Relaxed point defects in Mg3AsN (Pm-3m)

Each is one defect in a periodic cell, named by the atoms that it adds and removes. Nearby atoms may have rearranged, and its site needn't be the most stable one. Unless it was free, the lattice is the bulk crystal's, which may come from another functional.

One N vacancy (As12Mg36N11, net moment 0.5 μB), relaxed in r2SCAN:
59
Lattice="4.2036 8.4071 4.2036 4.2036 4.2036 -8.4071 -12.6107 0 12.6107" pbc="T T T"
Mg 2.243 4.205 -6.151
As 4.226 8.38 -4.231
Mg 1.943 4.208 -2.255
N 2.104 6.305 -2.104
N 6.309 10.509 -2.105
Mg -1.944 4.193 -1.944
Mg 2.255 8.402 -1.943
As 0.009 4.213 0.009
Mg 2.099 6.17 -0.001
As 4.21 8.405 0.003
Mg -2.255 4.208 1.943
Mg 1.944 8.418 1.944
N -2.121 2.109 2.103
Mg -0.04 2.254 2.09
Mg -0.001 6.17 2.099
N -2.104 6.305 2.104
N 2.108 6.333 2.108
Mg 4.202 10.35 2.092
N 2.102 10.509 2.102
Mg -6.151 4.205 2.243
Mg -1.943 8.402 2.255
Mg -2.104 2.26 4.205
As -8.383 4.246 4.228
As -4.226 4.231 4.231
Mg -2.1 6.147 4.202
Mg 2.098 6.469 4.206
As -4.231 8.38 4.226
As 0.003 8.405 4.21
Mg 2.092 10.35 4.202
Mg -6.432 4.151 6.179
Mg -2.243 8.405 6.151
N -6.312 2.074 6.299
Mg -4.203 2.237 6.308
Mg -4.164 6.153 6.317
N -2.083 6.298 6.304
Mg 0.006 6.466 6.309
Mg -0.006 10.349 6.302
N -2.105 10.509 6.309
Mg -6.179 8.459 6.432
Mg -6.303 2.237 8.408
As -8.38 4.231 8.384
As -4.213 4.194 8.398
Mg -6.293 6.153 8.447
Mg -2.092 6.464 8.409
As -4.228 8.365 8.383
As -0.003 8.409 8.4
Mg -2.098 10.345 8.404
Mg -6.46 8.405 10.367
N -10.507 2.109 10.49
Mg -8.406 2.26 10.507
Mg -8.408 6.147 10.511
N -6.307 6.298 10.528
Mg -4.202 6.464 10.519
Mg -4.206 10.345 10.513
Mg -10.521 2.254 12.571
Mg -6.302 6.466 12.617
As -4.21 8.409 12.607
Mg -6.309 10.349 12.604
Mg -8.404 6.469 14.709
